Relaxed structures from a DFT study of an adlayer of NH2 on Mo(111)

They can include metastable forms and reference structures, such as a clean host or a free molecule. Learned potentials proposed many of the starting structures, and made any amorphous part.

A slab (H22Mo84N11), relaxed in rev-vdW-DF2 with the first 42 atoms held:
117
Lattice="11.7814 0 0 -5.8907 10.203 0 0 0 25" pbc="T T F"
Mo 9.257 0.486 6
Mo 1.683 1.943 6
Mo 5.891 3.401 6
Mo -1.683 4.859 6
Mo 2.525 6.316 6
Mo 6.732 7.774 6
Mo -0.841 9.231 6
Mo 6.732 0.972 6.909
Mo -0.841 2.429 6.909
Mo 3.366 3.887 6.909
Mo 7.574 5.344 6.909
Mo 0 6.802 6.909
Mo 4.208 8.26 6.909
Mo -3.366 9.717 6.909
Mo 0 0 7.818
Mo 4.208 1.458 7.818
Mo 8.415 2.915 7.818
Mo 0.842 4.373 7.818
Mo 5.049 5.83 7.818
Mo -2.525 7.288 7.818
Mo 1.683 8.745 7.818
Mo 9.257 0.486 8.727
Mo 1.683 1.943 8.727
Mo 5.891 3.401 8.727
Mo -1.683 4.859 8.727
Mo 2.525 6.316 8.727
Mo 6.732 7.774 8.727
Mo -0.841 9.231 8.727
Mo 6.732 0.972 9.636
Mo -0.841 2.429 9.636
Mo 3.366 3.887 9.636
Mo 7.574 5.344 9.636
Mo 0 6.802 9.636
Mo 4.208 8.26 9.636
Mo -3.366 9.717 9.636
Mo 0 0 10.545
Mo 4.208 1.458 10.545
Mo 8.415 2.915 10.545
Mo 0.842 4.373 10.545
Mo 5.049 5.83 10.545
Mo -2.525 7.288 10.545
Mo 1.683 8.745 10.545
Mo 5.883 3.389 11.447
Mo 9.265 0.475 11.465
Mo 1.678 1.928 11.469
Mo -1.688 4.868 11.458
Mo 2.515 6.321 11.464
Mo 6.729 7.78 11.46
Mo -0.852 9.223 11.475
Mo 6.738 0.958 12.341
Mo -0.848 2.432 12.344
Mo 3.349 3.886 12.342
Mo 7.574 5.337 12.329
Mo -0.011 6.797 12.358
Mo 4.202 8.252 12.356
Mo -3.375 9.702 12.385
Mo 4.194 1.438 13.308
Mo 8.424 2.914 13.26
Mo 0.82 4.371 13.266
Mo 5.033 5.816 13.27
Mo -2.545 7.295 13.334
Mo 1.68 8.73 13.324
Mo -5.884 10.196 13.348
Mo 5.933 3.408 14.128
Mo 6.695 7.729 14.118
Mo 9.252 0.522 14.175
Mo 1.65 1.938 14.186
Mo -1.655 4.844 14.188
Mo 2.499 6.296 14.213
Mo -0.891 9.226 14.196
Mo 3.332 3.881 15.032
Mo 6.765 0.971 15.063
Mo -0.852 2.43 15.117
Mo 7.53 5.306 15.05
Mo -0.028 6.8 15.11
Mo 4.191 8.208 15.079
Mo -3.366 9.774 15.299
Mo 4.307 1.581 15.828
Mo -2.651 7.262 15.821
Mo 1.692 8.75 15.833
Mo 5.835 10.12 15.84
Mo 8.408 2.985 15.893
Mo 0.843 4.35 15.897
Mo 4.993 5.712 15.917
H 6.816 7.821 16.839
N -4.313 8.617 16.904
N 4.306 3.599 16.968
N 8.454 5.557 17.039
N 5.949 0.848 17.077
N -0.385 1.638 17.124
N 0.352 7.593 17.112
N 3.519 8.842 17.07
N 2.99 0.648 17.175
H 5.3 3.57 17.233
H -2.507 5.035 17.37
H 3.663 9.781 17.461
H 2.231 1.205 17.574
H 0.418 2.058 17.606
H -0.417 8.091 17.576
H -0.143 10.165 17.55
H 6.415 1.477 17.739
H 10.568 1.778 17.718
H 0.682 6.854 17.744
H 3.716 3.655 17.808
N 1.294 4.589 17.849
H 7.769 5.67 17.797
H 3.697 8.139 17.797
H 3.381 0.066 17.924
N 8.405 2.489 17.868
N 5.231 6.255 17.866
H -4.126 8.856 17.886
H 2.081 5.125 18.224
H 8.373 1.561 18.297
H 5.539 7.134 18.29
H 8.397 3.191 18.613
H 0.704 4.268 18.622
H 5.035 5.592 18.622

A slab (H28Mo84N14), relaxed in rev-vdW-DF2 with the first 42 atoms held:
126
Lattice="11.7814 0 0 -5.8907 10.203 0 0 0 25" pbc="T T F"
Mo 9.257 0.486 6
Mo 1.683 1.943 6
Mo 5.891 3.401 6
Mo -1.683 4.859 6
Mo 2.525 6.316 6
Mo 6.732 7.774 6
Mo -0.841 9.231 6
Mo 6.732 0.972 6.909
Mo -0.841 2.429 6.909
Mo 3.366 3.887 6.909
Mo 7.574 5.344 6.909
Mo 0 6.802 6.909
Mo 4.208 8.26 6.909
Mo -3.366 9.717 6.909
Mo 0 0 7.818
Mo 4.208 1.458 7.818
Mo 8.415 2.915 7.818
Mo 0.842 4.373 7.818
Mo 5.049 5.83 7.818
Mo -2.525 7.288 7.818
Mo 1.683 8.745 7.818
Mo 9.257 0.486 8.727
Mo 1.683 1.943 8.727
Mo 5.891 3.401 8.727
Mo -1.683 4.859 8.727
Mo 2.525 6.316 8.727
Mo 6.732 7.774 8.727
Mo -0.841 9.231 8.727
Mo 6.732 0.972 9.636
Mo -0.841 2.429 9.636
Mo 3.366 3.887 9.636
Mo 7.574 5.344 9.636
Mo 0 6.802 9.636
Mo 4.208 8.26 9.636
Mo -3.366 9.717 9.636
Mo 0 0 10.545
Mo 4.208 1.458 10.545
Mo 8.415 2.915 10.545
Mo 0.842 4.373 10.545
Mo 5.049 5.83 10.545
Mo -2.525 7.288 10.545
Mo 1.683 8.745 10.545
Mo 6.735 7.784 11.442
Mo 9.258 0.492 11.474
Mo 1.676 1.934 11.476
Mo 5.896 3.382 11.458
Mo -1.697 4.852 11.472
Mo 2.502 6.32 11.45
Mo -0.843 9.238 11.479
Mo 3.35 3.887 12.329
Mo 7.579 5.341 12.304
Mo -0.008 6.794 12.346
Mo 4.191 8.256 12.327
Mo 6.743 0.979 12.377
Mo -0.857 2.433 12.386
Mo -3.367 9.711 12.379
Mo 5.036 5.814 13.212
Mo 0.008 0.006 13.314
Mo 4.204 1.448 13.308
Mo 0.808 4.357 13.278
Mo -2.537 7.295 13.292
Mo 1.67 8.748 13.3
Mo 8.42 2.91 13.352
Mo 5.907 3.45 14.096
Mo 6.718 7.728 14.083
Mo 9.254 0.546 14.204
Mo 1.66 1.955 14.218
Mo -1.714 4.868 14.15
Mo 2.514 6.257 14.161
Mo -0.855 9.202 14.205
Mo 4.196 8.179 14.99
Mo 3.359 3.926 15.069
Mo 7.512 5.374 15.073
Mo -0.007 6.808 15.103
Mo 6.776 0.93 15.211
Mo -0.852 2.342 15.264
Mo -3.346 9.75 15.272
Mo 4.287 1.569 15.802
Mo 1.782 8.659 15.821
Mo 5.871 10.036 15.823
Mo 0.72 4.397 15.871
Mo 5.001 5.838 15.884
Mo -2.643 7.314 15.905
Mo 8.352 3.023 16.2
N 6.291 2.407 16.748
H 5.804 3.312 16.657
H -1.574 4.862 16.678
N -1.432 3.833 16.755
H 6.756 7.845 16.884
N -4.362 8.633 16.901
N 4.217 9.058 16.983
N 3.516 3.092 17.071
N 0.741 7.332 17.087
N 1.16 10.149 17.125
N 3.523 0.176 17.176
N -0.237 1.425 17.18
N 7.637 4.782 17.172
H 3.629 9.81 17.36
H 2.609 2.938 17.518
H 0.542 1.932 17.609
H 1.182 6.54 17.566
H -1.854 9.58 17.561
H 7.71 0.526 17.692
H 6.285 2.088 17.724
H -1.28 3.583 17.74
H 4.1 3.622 17.728
H 6.796 4.663 17.747
H 8.307 5.357 17.702
H 0.029 7.736 17.703
H 4.441 8.396 17.735
H 0.304 9.988 17.668
H 2.882 0.526 17.898
H 10.801 1.311 17.875
N 1.135 4.431 17.896
N 4.776 6.022 17.893
N -2.144 7.01 17.878
H -4.152 8.896 17.874
N 8.588 2.145 18.152
H 3.857 6.223 18.3
H -1.37 6.497 18.309
H 2.025 4.625 18.363
H 9.476 2.291 18.646
H 0.397 4.457 18.608
H 5.489 6.181 18.609
H -2.749 7.361 18.629
H 7.892 2.488 18.829

A slab (H28Mo84N14), relaxed in rev-vdW-DF2 with the first 42 atoms held:
126
Lattice="11.7814 0 0 -5.8907 10.203 0 0 0 25" pbc="T T F"
Mo 9.257 0.486 6
Mo 1.683 1.943 6
Mo 5.891 3.401 6
Mo -1.683 4.859 6
Mo 2.525 6.316 6
Mo 6.732 7.774 6
Mo -0.841 9.231 6
Mo 6.732 0.972 6.909
Mo -0.841 2.429 6.909
Mo 3.366 3.887 6.909
Mo 7.574 5.344 6.909
Mo 0 6.802 6.909
Mo 4.208 8.26 6.909
Mo -3.366 9.717 6.909
Mo 0 0 7.818
Mo 4.208 1.458 7.818
Mo 8.415 2.915 7.818
Mo 0.842 4.373 7.818
Mo 5.049 5.83 7.818
Mo -2.525 7.288 7.818
Mo 1.683 8.745 7.818
Mo 9.257 0.486 8.727
Mo 1.683 1.943 8.727
Mo 5.891 3.401 8.727
Mo -1.683 4.859 8.727
Mo 2.525 6.316 8.727
Mo 6.732 7.774 8.727
Mo -0.841 9.231 8.727
Mo 6.732 0.972 9.636
Mo -0.841 2.429 9.636
Mo 3.366 3.887 9.636
Mo 7.574 5.344 9.636
Mo 0 6.802 9.636
Mo 4.208 8.26 9.636
Mo -3.366 9.717 9.636
Mo 0 0 10.545
Mo 4.208 1.458 10.545
Mo 8.415 2.915 10.545
Mo 0.842 4.373 10.545
Mo 5.049 5.83 10.545
Mo -2.525 7.288 10.545
Mo 1.683 8.745 10.545
Mo 2.511 6.314 11.447
Mo 9.265 0.496 11.489
Mo 1.685 1.929 11.491
Mo 5.884 3.382 11.469
Mo -1.698 4.848 11.462
Mo 6.739 7.794 11.455
Mo -0.842 9.243 11.48
Mo 3.347 3.895 12.331
Mo 7.565 5.346 12.312
Mo -0.003 6.785 12.33
Mo 4.205 8.256 12.328
Mo 6.741 0.979 12.379
Mo -0.857 2.431 12.374
Mo -3.364 9.728 12.407
Mo 5.042 5.82 13.218
Mo 0.809 4.352 13.273
Mo -2.53 7.29 13.279
Mo 1.688 8.728 13.274
Mo 0.033 0.007 13.383
Mo 4.201 1.452 13.375
Mo 8.395 2.908 13.362
Mo 5.832 3.435 14.106
Mo -1.716 4.883 14.116
Mo 6.728 7.754 14.115
Mo 9.267 0.517 14.2
Mo 1.663 2.009 14.175
Mo 2.525 6.273 14.156
Mo -0.807 9.201 14.163
Mo 4.194 8.19 15.006
Mo 3.338 3.995 15.085
Mo 7.511 5.393 15.067
Mo 0.007 6.768 15.066
Mo 6.814 0.872 15.162
Mo -0.9 2.417 15.212
Mo -3.248 9.638 15.293
Mo 1.745 8.662 15.801
Mo 0.654 4.375 15.901
Mo 5.001 5.853 15.889
Mo -2.576 7.244 15.904
Mo 4.17 1.539 15.978
Mo 8.292 3.067 15.988
Mo -5.725 10.095 16.002
H 5.834 3.339 16.508
H 1.636 2.004 16.584
N 6.231 2.384 16.613
N 2.054 1.055 16.669
H -1.699 4.845 16.712
N -1.558 3.818 16.751
H 6.887 7.723 16.944
N -4.314 8.575 16.954
N 4.521 8.966 16.99
H -0.934 9.211 16.985
N -1.737 9.843 17.007
N 3.66 3.243 17.13
N 0.783 7.283 17.075
N 7.279 0.031 17.169
N -0.663 1.407 17.169
N 7.6 4.696 17.172
H 1.333 6.531 17.499
H 3.812 9.515 17.486
H 8.05 0.518 17.638
H 6.335 2.158 17.612
H 4.817 8.202 17.612
H 2.141 0.835 17.674
H 10.249 1.222 17.68
H 2.781 3.203 17.654
H -1.509 3.518 17.738
H 4.331 3.766 17.703
H 6.741 4.604 17.722
H 8.264 5.287 17.697
H 0.051 7.547 17.744
H -0.062 1.978 17.779
H 0.602 10.194 17.831
N 1.06 4.286 17.942
N 4.925 6.049 17.936
N -2.135 6.758 17.88
H -4.066 8.802 17.932
H -2.2 9.713 17.919
H -1.365 6.226 18.295
H 4.028 6.194 18.411
H 1.888 4.595 18.46
H 0.283 4.271 18.612
H 5.671 6.213 18.617
H -2.642 7.216 18.646

A slab (H28Mo84N14), relaxed in rev-vdW-DF2 with the first 42 atoms held:
126
Lattice="11.7814 0 0 -5.8907 10.203 0 0 0 25" pbc="T T F"
Mo 9.257 0.486 6
Mo 1.683 1.943 6
Mo 5.891 3.401 6
Mo -1.683 4.859 6
Mo 2.525 6.316 6
Mo 6.732 7.774 6
Mo -0.841 9.231 6
Mo 6.732 0.972 6.909
Mo -0.841 2.429 6.909
Mo 3.366 3.887 6.909
Mo 7.574 5.344 6.909
Mo 0 6.802 6.909
Mo 4.208 8.26 6.909
Mo -3.366 9.717 6.909
Mo 0 0 7.818
Mo 4.208 1.458 7.818
Mo 8.415 2.915 7.818
Mo 0.842 4.373 7.818
Mo 5.049 5.83 7.818
Mo -2.525 7.288 7.818
Mo 1.683 8.745 7.818
Mo 9.257 0.486 8.727
Mo 1.683 1.943 8.727
Mo 5.891 3.401 8.727
Mo -1.683 4.859 8.727
Mo 2.525 6.316 8.727
Mo 6.732 7.774 8.727
Mo -0.841 9.231 8.727
Mo 6.732 0.972 9.636
Mo -0.841 2.429 9.636
Mo 3.366 3.887 9.636
Mo 7.574 5.344 9.636
Mo 0 6.802 9.636
Mo 4.208 8.26 9.636
Mo -3.366 9.717 9.636
Mo 0 0 10.545
Mo 4.208 1.458 10.545
Mo 8.415 2.915 10.545
Mo 0.842 4.373 10.545
Mo 5.049 5.83 10.545
Mo -2.525 7.288 10.545
Mo 1.683 8.745 10.545
Mo 6.732 7.779 11.449
Mo 9.263 0.487 11.473
Mo 1.68 1.933 11.476
Mo 5.891 3.388 11.46
Mo -1.693 4.856 11.465
Mo 2.506 6.322 11.45
Mo -0.842 9.236 11.478
Mo 3.354 3.891 12.337
Mo 7.587 5.333 12.309
Mo -0.01 6.796 12.342
Mo 4.192 8.255 12.334
Mo 6.741 0.975 12.37
Mo -0.85 2.433 12.376
Mo -3.366 9.708 12.378
Mo 5.041 5.81 13.249
Mo 0.011 0.004 13.318
Mo 4.203 1.445 13.302
Mo 8.422 2.909 13.313
Mo 0.811 4.356 13.271
Mo -2.538 7.289 13.289
Mo 1.67 8.755 13.304
Mo 5.91 3.444 14.099
Mo -1.71 4.864 14.134
Mo 2.482 6.265 14.149
Mo 6.728 7.718 14.092
Mo 9.246 0.571 14.209
Mo 1.671 1.953 14.217
Mo -0.856 9.196 14.207
Mo 4.195 8.171 14.979
Mo 3.358 3.935 15.073
Mo 7.547 5.341 15.083
Mo -0.013 6.818 15.108
Mo 6.783 0.929 15.203
Mo -0.84 2.346 15.244
Mo -3.356 9.74 15.274
Mo 4.28 1.545 15.789
Mo 1.802 8.672 15.827
Mo 5.854 10.04 15.821
Mo 0.728 4.396 15.867
Mo 5.022 5.822 15.949
Mo -2.623 7.285 15.917
Mo 8.397 2.995 16.166
H 5.809 3.348 16.579
N 6.307 2.445 16.696
N -1.403 3.828 16.745
H -1.628 4.843 16.707
H 6.668 7.915 16.838
N -4.337 8.592 16.888
N 4.145 9.055 16.962
N 3.486 3.049 17.056
N 6.792 5.472 17.128
N 0.746 7.342 17.086
N 1.153 10.17 17.148
N 3.541 0.143 17.172
N -0.286 1.427 17.181
H 3.627 9.859 17.327
H 2.579 2.886 17.5
H -1.848 9.533 17.544
H 0.497 1.923 17.617
H 1.147 6.525 17.558
H 7.694 0.488 17.748
H 6.242 2.134 17.672
H -1.201 3.555 17.714
H 4.041 3.624 17.701
H 6.888 4.633 17.709
H 7.198 6.228 17.687
H 0.02 7.74 17.692
H 4.327 8.38 17.716
H 0.29 9.998 17.677
H 10.714 1.401 17.848
N 4.232 6.114 17.797
H 2.912 0.495 17.904
N 1.136 4.441 17.887
N -2.114 7.023 17.883
H -4.162 8.866 17.864
H 3.268 6.405 17.973
N 8.473 2.692 18.206
H 2.041 4.634 18.326
H -1.381 6.441 18.296
H 0.414 4.473 18.615
H -2.771 7.274 18.63
H 4.751 6.063 18.676
H 7.683 2.449 18.811
H 9.218 3.032 18.821

A slab (H32Mo84N16), relaxed in rev-vdW-DF2 with the first 42 atoms held:
132
Lattice="11.7814 0 0 -5.8907 10.203 0 0 0 25" pbc="T T F"
Mo 9.257 0.486 6
Mo 1.683 1.943 6
Mo 5.891 3.401 6
Mo -1.683 4.859 6
Mo 2.525 6.316 6
Mo 6.732 7.774 6
Mo -0.841 9.231 6
Mo 6.732 0.972 6.909
Mo -0.841 2.429 6.909
Mo 3.366 3.887 6.909
Mo 7.574 5.344 6.909
Mo 0 6.802 6.909
Mo 4.208 8.26 6.909
Mo -3.366 9.717 6.909
Mo 0 0 7.818
Mo 4.208 1.458 7.818
Mo 8.415 2.915 7.818
Mo 0.842 4.373 7.818
Mo 5.049 5.83 7.818
Mo -2.525 7.288 7.818
Mo 1.683 8.745 7.818
Mo 9.257 0.486 8.727
Mo 1.683 1.943 8.727
Mo 5.891 3.401 8.727
Mo -1.683 4.859 8.727
Mo 2.525 6.316 8.727
Mo 6.732 7.774 8.727
Mo -0.841 9.231 8.727
Mo 6.732 0.972 9.636
Mo -0.841 2.429 9.636
Mo 3.366 3.887 9.636
Mo 7.574 5.344 9.636
Mo 0 6.802 9.636
Mo 4.208 8.26 9.636
Mo -3.366 9.717 9.636
Mo 0 0 10.545
Mo 4.208 1.458 10.545
Mo 8.415 2.915 10.545
Mo 0.842 4.373 10.545
Mo 5.049 5.83 10.545
Mo -2.525 7.288 10.545
Mo 1.683 8.745 10.545
Mo 9.262 0.498 11.476
Mo 1.681 1.942 11.49
Mo 5.884 3.389 11.477
Mo -1.691 4.846 11.472
Mo 2.51 6.308 11.45
Mo 6.736 7.787 11.45
Mo -0.842 9.243 11.472
Mo 7.568 5.336 12.316
Mo -0.014 6.794 12.327
Mo 4.207 8.268 12.316
Mo 6.734 0.988 12.378
Mo -0.851 2.445 12.379
Mo 3.352 3.879 12.359
Mo -3.355 9.736 12.387
Mo 5.036 5.803 13.234
Mo 0.014 0.011 13.345
Mo 8.413 2.912 13.332
Mo 0.82 4.352 13.305
Mo -2.518 7.271 13.259
Mo 1.675 8.744 13.262
Mo 4.217 1.462 13.357
Mo -1.711 4.877 14.144
Mo 2.5 6.29 14.063
Mo 6.718 7.738 14.095
Mo 9.273 0.541 14.187
Mo 1.658 2.039 14.194
Mo 5.868 3.441 14.153
Mo -0.831 9.22 14.194
Mo 4.195 8.214 14.976
Mo 7.518 5.407 15.075
Mo 0 6.811 15.081
Mo -3.333 9.636 15.082
Mo 6.804 0.897 15.179
Mo -0.865 2.397 15.2
Mo 3.33 3.911 15.224
Mo 1.743 8.671 15.787
Mo 4.955 5.89 15.863
Mo -2.621 7.338 15.888
Mo -5.75 10.105 15.967
Mo 4.205 1.423 16.067
Mo 8.344 3.034 16.114
Mo 0.749 4.508 16.13
H 5.841 3.344 16.548
N 2.075 0.96 16.581
H 1.691 1.927 16.555
N 6.237 2.389 16.639
N -1.411 3.925 16.635
H -1.681 4.933 16.554
H 2.635 6.398 16.567
N 2.696 5.367 16.7
N -4.26 8.62 16.921
H 6.908 7.794 16.973
N 4.452 9.029 16.959
N 7.229 0.001 17.091
N -0.58 1.449 17.146
N 7.699 4.752 17.132
N 0.645 7.413 17.097
N 3.651 3.04 17.251
H 3.791 9.64 17.447
H 7.978 0.517 17.587
H 2.197 0.668 17.562
H 10.302 1.356 17.649
H 6.235 2.089 17.623
H -1.358 3.677 17.628
H -0.104 7.894 17.605
H 4.758 8.289 17.606
H 6.357 0.005 17.665
H 0.066 1.989 17.736
H 6.845 4.683 17.692
H 2.911 5.154 17.681
H 8.383 5.307 17.67
H 1.025 6.705 17.729
H 2.784 3.008 17.8
H 4.347 3.546 17.811
N 4.514 0.379 17.889
N 5.238 6.176 17.891
N -2.148 6.948 17.863
H -3.98 8.907 17.872
H -1.572 9.576 17.937
N 8.651 2.215 18.118
N 0.781 4.245 18.195
H -1.367 6.425 18.268
H 6.087 6.398 18.418
H 4.454 6.235 18.551
H -2.691 7.352 18.634
H 7.791 2.182 18.683
H 9.272 2.778 18.719
H 4.192 0.811 18.762
H -0.009 3.985 18.796
H 1.522 4.566 18.826

A slab (H32Mo84N16), relaxed in rev-vdW-DF2 with the first 42 atoms held:
132
Lattice="11.7814 0 0 -5.8907 10.203 0 0 0 25" pbc="T T F"
Mo 9.257 0.486 6
Mo 1.683 1.943 6
Mo 5.891 3.401 6
Mo -1.683 4.859 6
Mo 2.525 6.316 6
Mo 6.732 7.774 6
Mo -0.841 9.231 6
Mo 6.732 0.972 6.909
Mo -0.841 2.429 6.909
Mo 3.366 3.887 6.909
Mo 7.574 5.344 6.909
Mo 0 6.802 6.909
Mo 4.208 8.26 6.909
Mo -3.366 9.717 6.909
Mo 0 0 7.818
Mo 4.208 1.458 7.818
Mo 8.415 2.915 7.818
Mo 0.842 4.373 7.818
Mo 5.049 5.83 7.818
Mo -2.525 7.288 7.818
Mo 1.683 8.745 7.818
Mo 9.257 0.486 8.727
Mo 1.683 1.943 8.727
Mo 5.891 3.401 8.727
Mo -1.683 4.859 8.727
Mo 2.525 6.316 8.727
Mo 6.732 7.774 8.727
Mo -0.841 9.231 8.727
Mo 6.732 0.972 9.636
Mo -0.841 2.429 9.636
Mo 3.366 3.887 9.636
Mo 7.574 5.344 9.636
Mo 0 6.802 9.636
Mo 4.208 8.26 9.636
Mo -3.366 9.717 9.636
Mo 0 0 10.545
Mo 4.208 1.458 10.545
Mo 8.415 2.915 10.545
Mo 0.842 4.373 10.545
Mo 5.049 5.83 10.545
Mo -2.525 7.288 10.545
Mo 1.683 8.745 10.545
Mo 2.509 6.311 11.448
Mo 9.272 0.494 11.479
Mo 1.683 1.938 11.493
Mo 5.881 3.385 11.477
Mo -1.693 4.846 11.473
Mo 6.738 7.787 11.455
Mo -0.846 9.245 11.477
Mo 7.57 5.338 12.315
Mo -0.014 6.787 12.321
Mo 4.21 8.267 12.319
Mo 6.746 0.989 12.376
Mo -0.849 2.439 12.377
Mo 3.344 3.885 12.357
Mo -3.367 9.733 12.402
Mo 5.039 5.804 13.229
Mo 8.41 2.908 13.329
Mo 0.812 4.354 13.299
Mo -2.529 7.28 13.276
Mo 1.682 8.738 13.261
Mo 0.042 0.004 13.362
Mo 4.196 1.466 13.368
Mo 5.86 3.45 14.14
Mo -1.716 4.867 14.139
Mo 2.498 6.294 14.062
Mo 6.733 7.747 14.104
Mo -0.817 9.214 14.137
Mo 9.276 0.534 14.195
Mo 1.653 2.031 14.205
Mo 4.192 8.207 14.975
Mo 7.522 5.39 15.082
Mo 0.002 6.794 15.072
Mo 6.826 0.887 15.16
Mo -0.869 2.4 15.194
Mo 3.319 3.966 15.197
Mo -3.275 9.618 15.254
Mo 1.732 8.668 15.798
Mo 4.953 5.896 15.865
Mo -2.596 7.245 15.903
Mo 4.167 1.474 15.952
Mo -5.748 10.101 15.98
Mo 8.332 3.019 16.108
Mo 0.738 4.507 16.131
H 5.833 3.333 16.504
N 2.043 1.017 16.637
H 1.641 1.977 16.57
N 6.214 2.371 16.607
N -1.422 3.909 16.637
H -1.707 4.911 16.554
H 2.646 6.399 16.58
N 2.682 5.367 16.709
H 6.836 7.724 16.901
N -4.35 8.566 16.924
H -0.949 9.172 16.918
N 4.434 9.028 16.954
N -1.769 9.779 16.965
N -0.619 1.437 17.138
N 7.656 4.715 17.135
N 0.657 7.363 17.109
N 1.292 10.195 17.125
N 3.685 3.047 17.228
H 3.764 9.639 17.432
H 7.919 0.539 17.614
H 2.137 0.78 17.638
H 10.263 1.316 17.627
H 6.228 2.104 17.599
H -1.375 3.664 17.632
H 4.739 8.296 17.61
H 0.012 1.976 17.744
H 6.795 4.645 17.686
H 2.916 5.14 17.682
H 8.338 5.272 17.677
H 1.106 6.646 17.684
H -0.117 7.714 17.686
H 2.817 3.032 17.775
H 4.385 3.56 17.774
H 0.486 10.117 17.758
N 5.221 6.171 17.902
N -2.166 6.757 17.887
H -4.108 8.791 17.903
H -2.208 9.636 17.887
N 8.606 2.188 18.125
N 0.793 4.182 18.196
H -1.396 6.22 18.298
H 6.072 6.387 18.431
H 4.436 6.241 18.56
H 7.756 2.289 18.7
H 9.302 2.68 18.706
H -2.697 7.184 18.654
H 0.001 3.922 18.795
H 1.519 4.533 18.829

A slab (H32Mo84N16), relaxed in rev-vdW-DF2 with the first 42 atoms held:
132
Lattice="11.7814 0 0 -5.8907 10.203 0 0 0 25" pbc="T T F"
Mo 9.257 0.486 6
Mo 1.683 1.943 6
Mo 5.891 3.401 6
Mo -1.683 4.859 6
Mo 2.525 6.316 6
Mo 6.732 7.774 6
Mo -0.841 9.231 6
Mo 6.732 0.972 6.909
Mo -0.841 2.429 6.909
Mo 3.366 3.887 6.909
Mo 7.574 5.344 6.909
Mo 0 6.802 6.909
Mo 4.208 8.26 6.909
Mo -3.366 9.717 6.909
Mo 0 0 7.818
Mo 4.208 1.458 7.818
Mo 8.415 2.915 7.818
Mo 0.842 4.373 7.818
Mo 5.049 5.83 7.818
Mo -2.525 7.288 7.818
Mo 1.683 8.745 7.818
Mo 9.257 0.486 8.727
Mo 1.683 1.943 8.727
Mo 5.891 3.401 8.727
Mo -1.683 4.859 8.727
Mo 2.525 6.316 8.727
Mo 6.732 7.774 8.727
Mo -0.841 9.231 8.727
Mo 6.732 0.972 9.636
Mo -0.841 2.429 9.636
Mo 3.366 3.887 9.636
Mo 7.574 5.344 9.636
Mo 0 6.802 9.636
Mo 4.208 8.26 9.636
Mo -3.366 9.717 9.636
Mo 0 0 10.545
Mo 4.208 1.458 10.545
Mo 8.415 2.915 10.545
Mo 0.842 4.373 10.545
Mo 5.049 5.83 10.545
Mo -2.525 7.288 10.545
Mo 1.683 8.745 10.545
Mo 2.514 6.313 11.445
Mo 9.262 0.493 11.484
Mo 1.68 1.928 11.489
Mo 5.885 3.384 11.473
Mo -1.697 4.848 11.46
Mo 6.736 7.797 11.457
Mo -0.838 9.245 11.482
Mo 3.353 3.879 12.319
Mo 7.564 5.342 12.307
Mo -0.002 6.787 12.327
Mo 4.203 8.261 12.331
Mo 6.744 0.987 12.377
Mo -0.855 2.434 12.377
Mo -3.363 9.734 12.406
Mo 5.041 5.813 13.218
Mo 8.397 2.908 13.336
Mo 0.807 4.351 13.265
Mo -2.531 7.291 13.267
Mo 1.686 8.738 13.273
Mo 0.012 0.023 13.387
Mo 4.215 1.445 13.351
Mo 5.862 3.414 14.134
Mo -1.737 4.875 14.126
Mo 2.528 6.264 14.14
Mo 6.719 7.757 14.1
Mo -0.802 9.233 14.136
Mo 9.254 0.538 14.204
Mo 1.691 1.995 14.191
Mo 3.336 3.947 15.05
Mo 0.018 6.762 15.041
Mo 4.189 8.184 15.004
Mo 7.524 5.397 15.062
Mo 6.8 0.901 15.193
Mo -0.905 2.431 15.225
Mo -3.322 9.682 15.23
Mo 1.736 8.66 15.794
Mo 0.666 4.388 15.886
Mo 4.994 5.857 15.87
Mo -2.603 7.283 15.864
Mo -5.758 10.091 16.006
Mo 8.338 3.073 16.147
Mo 4.154 1.495 16.314
H 5.85 3.394 16.436
N 6.253 2.444 16.585
H -0.858 9.066 16.629
H -1.653 4.902 16.706
N -1.747 9.576 16.722
N 2.048 0.967 16.818
H 1.635 1.912 16.776
N -1.448 3.887 16.766
H 6.834 7.691 16.905
N -4.364 8.54 16.905
N 4.439 8.995 16.983
N -0.676 1.415 17.14
N 3.659 3.383 17.064
N 7.584 4.787 17.145
N 0.759 7.281 17.061
N 1.29 10.188 17.129
H 1.303 6.532 17.496
H 3.771 9.6 17.471
H 7.942 0.506 17.598
H 10.191 1.336 17.624
H 6.181 2.191 17.588
H 2.772 3.349 17.583
H 4.724 8.242 17.625
H 4.332 3.891 17.652
H 6.757 4.619 17.727
H 8.255 5.366 17.68
H 0.039 7.567 17.734
H -2.094 9.397 17.673
H 2.082 0.666 17.805
H -0.045 1.94 17.76
H -1.327 3.62 17.752
H 0.492 10.191 17.776
N 1.118 4.333 17.925
N 4.907 6.113 17.912
N -2.165 6.763 17.852
H -4.118 8.774 17.883
N 8.568 2.227 18.143
H -1.379 6.257 18.268
N 4.575 1.349 18.422
H 1.932 4.697 18.433
H 4.016 6.304 18.384
H 0.359 4.268 18.613
H 5.658 6.243 18.595
H -2.701 7.182 18.62
H 7.694 2.124 18.677
H 9.143 2.807 18.769
H 4.478 0.472 18.944
H 4.249 2.095 19.043
